Relaxed structures: R-3m Sr2NBr(10-14) on I-42d CuInSe2(110)

3 cells of Sr2NBr(10-14) on 2 of CuInSe2(110), with [20-2-1] along [1-10]; the film is strained by −1.3% and −4.6% in the plane and +1.6% along its normal. The learned potential PET-MAD placed the film on the substrate, for up to three pairs of terminations. DFT then relaxed up to 6 Å on each side of the interface, with the rest of the substrate held and the rest of the film rigid, and the same atoms of each slab alone.

The interface (21 Br, 22 Cu, 22 In, 21 N, 44 Se and 42 Sr atoms), relaxed in r2SCAN+rVV10:
172
Lattice="4.7131 6.689 0 -9.4933 6.689 0 0 0 56" pbc="T T F"
Se -6.941 7.616 7.298
Se 0.162 7.616 7.298
Se -2.388 4.078 7.465
Se -4.778 10.767 7.465
In -9.012 6.515 8.169
In -1.908 6.515 8.169
Cu -6.826 9.763 8.186
Cu 0.277 9.763 8.186
Cu -6.184 6.815 9.407
Cu 0.919 6.815 9.407
Se -5.91 4.343 9.51
Se 1.193 4.343 9.51
In -1.187 3.265 9.612
In -3.577 9.954 9.612
Se -3.761 7.378 9.742
Se 3.342 7.378 9.742
Se -7.209 7.451 11.511
Se -0.106 7.451 11.511
In -4.744 3.377 11.634
In 2.359 3.377 11.634
Cu -2.399 6.683 11.618
Cu 4.705 6.683 11.618
Se -2.302 4.273 11.768
Se -4.692 10.962 11.768
Se -1.115 0.937 13.559
Se -3.506 7.626 13.559
Cu -1.195 3.345 13.682
In -5.942 6.689 13.682
In 1.161 6.689 13.682
Cu -3.585 10.034 13.682
Se 1.099 4.08 13.806
Se -1.291 10.769 13.806
Se -2.453 4.08 15.605
Se -4.843 10.769 15.605
In 0 0 15.728
Cu -4.747 3.344 15.728
Cu 2.357 3.344 15.728
In -2.39 6.689 15.728
Se -7.057 7.626 15.852
Se 0.046 7.626 15.852
Se -5.862 4.282 17.65
Se 1.241 4.282 17.65
In -1.195 3.345 17.774
Cu -5.942 6.689 17.774
Cu 1.161 6.689 17.774
In -3.585 10.034 17.774
Se -3.648 7.424 17.897
Se 3.455 7.424 17.897
Se -7.199 7.424 19.696
Se -0.096 7.424 19.696
Cu 0 0 19.82
In -4.747 3.344 19.82
In 2.357 3.344 19.82
Cu -2.39 6.689 19.82
Se -2.31 4.282 19.943
Se -4.701 10.971 19.943
Se -1.115 0.937 21.742
Se -3.506 7.626 21.742
Cu -1.195 3.345 21.865
In -5.942 6.689 21.865
In 1.161 6.689 21.865
Cu -3.585 10.034 21.865
Se 1.099 4.08 21.989
Se -1.291 10.769 21.989
Se -2.455 4.071 23.767
Se -4.877 10.741 23.764
In 4.679 6.647 23.915
In -2.399 6.67 23.88
Cu 2.294 3.421 24.02
Se 0.029 7.614 24.044
Se -7.121 7.674 23.977
Cu -0.054 10.041 23.97
In -0.955 3.397 25.806
Se -5.927 4.341 25.832
Cu -6.014 6.774 25.881
In -3.622 10.023 25.943
Se -3.705 7.411 26.01
Se 3.35 7.508 26.021
Se 1.387 4.384 26.054
Cu 0.948 6.797 26.172
In 0.327 9.32 27.05
Cu -2.09 6.404 27.333
Cu -9.166 6.669 27.394
Se -7.077 7.556 27.829
Se -2.376 4.116 27.912
Se -4.647 11.092 28.025
Se -0.168 7.141 28.362
In -7.076 10.105 28.464
Sr -0.546 3.362 30.469
Sr -3.525 5.609 30.534
N 2.085 3.553 30.562
Br -6.469 4.566 30.774
Sr -6.647 7.607 30.751
Br -0.248 0.215 30.872
Br -3.408 2.482 31.063
N -1.055 5.683 31.144
Sr 1.456 6.096 31.064
Sr -4.686 10.409 31.106
N -4.227 7.916 31.185
Sr -1.657 8.202 31.169
Sr 2.173 3.603 33.473
Sr -1.009 5.779 33.592
Sr -4.148 8.004 33.623
Br -0.769 2.705 33.767
Br -3.983 4.929 33.824
N 1.571 6.008 33.769
Br -7.145 7.18 33.829
N -1.59 8.301 33.846
N -4.818 10.526 33.764
Sr 4.096 6.312 34.055
Sr 0.938 8.531 34.098
Sr -2.222 10.757 34.071
Sr 1.561 6.066 36.447
Sr -1.603 8.296 36.447
Sr -4.767 10.526 36.447
Br 1.757 2.975 36.729
Br -1.407 5.205 36.729
N 4.114 6.319 36.733
Br -4.572 7.434 36.729
N 0.95 8.548 36.733
N -2.215 10.778 36.733
Sr -1.21 2.111 37.01
Sr -4.375 4.341 37.01
Sr -7.539 6.57 37.01
Sr 4.13 6.351 39.377
Sr 0.965 8.581 39.377
Sr -2.199 10.81 39.377
N -1.195 2.144 39.663
N -4.36 4.373 39.663
Br 1.161 5.489 39.66
N -7.524 6.603 39.663
Br -2.004 7.719 39.66
Br -5.168 9.949 39.66
Sr 1.358 2.395 39.941
Sr -1.807 4.625 39.941
Sr -4.971 6.855 39.941
Sr -1.18 2.176 42.307
Sr -4.344 4.406 42.307
Sr -7.508 6.636 42.307
N 1.373 2.428 42.594
N -1.791 4.658 42.594
Br 3.729 5.774 42.59
N -4.956 6.888 42.594
Br 0.565 8.004 42.59
Br -2.6 10.233 42.59
Sr 0.762 4.91 42.871
Sr -2.403 7.139 42.871
Sr -5.567 9.369 42.871
Sr 1.405 2.47 45.259
Sr -1.759 4.7 45.259
Sr -4.924 6.93 45.259
Br -1.556 1.629 45.53
Br -4.72 3.859 45.53
N 0.776 4.938 45.499
Br -7.885 6.088 45.53
N -2.389 7.167 45.499
N -5.553 9.397 45.499
Sr 3.34 5.216 45.719
Sr 0.176 7.445 45.719
Sr -2.988 9.675 45.719
Sr 0.846 5.035 48.134
Sr -2.319 7.265 48.134
Sr -5.483 9.495 48.134
N 3.426 5.336 48.198
N 0.262 7.566 48.198
N -2.903 9.795 48.198
Br 1.034 1.943 48.707
Br -2.131 4.173 48.707
Br -5.295 6.403 48.707
Sr 2.707 7.676 48.661
Sr -0.457 9.905 48.661
Sr -3.622 12.135 48.661

The strained slab of R-3m Sr2NBr(10-14) alone (21 Br, 21 N and 42 Sr atoms), relaxed in r2SCAN+rVV10:
84
Lattice="4.7131 6.689 0 -9.4933 6.689 0 0 0 32" pbc="T T F"
Br 4.475 6.835 6.914
Br 1.312 9.066 6.926
Br -1.853 11.294 6.91
Sr -0.37 3.318 7.025
Sr -3.535 5.548 7.024
Sr -6.699 7.778 7.023
N 2.088 3.446 7.489
N -1.077 5.676 7.489
Sr 1.5 5.972 7.543
N -4.242 7.905 7.489
Sr -1.665 8.202 7.542
Sr -4.829 10.432 7.542
Sr 2.16 3.549 9.954
Sr -1.005 5.779 9.954
Sr -4.169 8.009 9.954
Br -0.822 2.677 10.111
Br -3.987 4.907 10.11
Br -7.151 7.136 10.108
N 1.567 6.068 10.165
N -1.598 8.298 10.165
N -4.762 10.527 10.165
Sr 4.098 6.3 10.422
Sr 0.934 8.529 10.421
Sr -2.231 10.759 10.423
Sr 1.57 6.077 12.8
Sr -1.594 8.307 12.8
Sr -4.759 10.537 12.8
Br 1.766 2.986 13.083
Br -1.399 5.215 13.083
N 4.123 6.329 13.087
Br -4.563 7.445 13.083
N 0.958 8.559 13.087
N -2.206 10.789 13.087
Sr -1.202 2.122 13.364
Sr -4.366 4.351 13.364
Sr -7.531 6.581 13.364
Sr 4.138 6.362 15.73
Sr 0.974 8.591 15.73
Sr -2.191 10.821 15.73
N -1.187 2.155 16.017
N -4.351 4.384 16.017
Br 1.17 5.5 16.013
N -7.515 6.614 16.017
Br -1.995 7.73 16.013
Br -5.159 9.959 16.013
Sr 1.366 2.406 16.294
Sr -1.798 4.636 16.294
Sr -4.963 6.866 16.294
Sr -1.171 2.187 18.661
Sr -4.335 4.417 18.661
Sr -7.5 6.646 18.661
N 1.382 2.439 18.947
N -1.783 4.669 18.947
Br 3.738 5.784 18.944
N -4.947 6.899 18.947
Br 0.573 8.014 18.944
Br -2.591 10.244 18.944
Sr 0.77 4.92 19.225
Sr -2.394 7.15 19.225
Sr -5.559 9.38 19.225
Sr 1.414 2.481 21.613
Sr -1.751 4.711 21.613
Sr -4.915 6.94 21.613
Br -1.547 1.64 21.884
Br -4.712 3.869 21.884
N 0.784 4.949 21.853
Br -7.876 6.099 21.884
N -2.38 7.178 21.853
N -5.545 9.408 21.853
Sr 3.349 5.226 22.073
Sr 0.185 7.456 22.073
Sr -2.98 9.686 22.073
Sr 0.854 5.046 24.487
Sr -2.31 7.276 24.487
Sr -5.475 9.505 24.487
N 3.435 5.347 24.552
N 0.27 7.576 24.552
N -2.894 9.806 24.552
Sr 2.716 7.686 25.015
Sr -0.449 9.916 25.015
Sr -3.613 12.146 25.015
Br 1.042 1.954 25.06
Br -2.122 4.184 25.06
Br -5.287 6.413 25.06
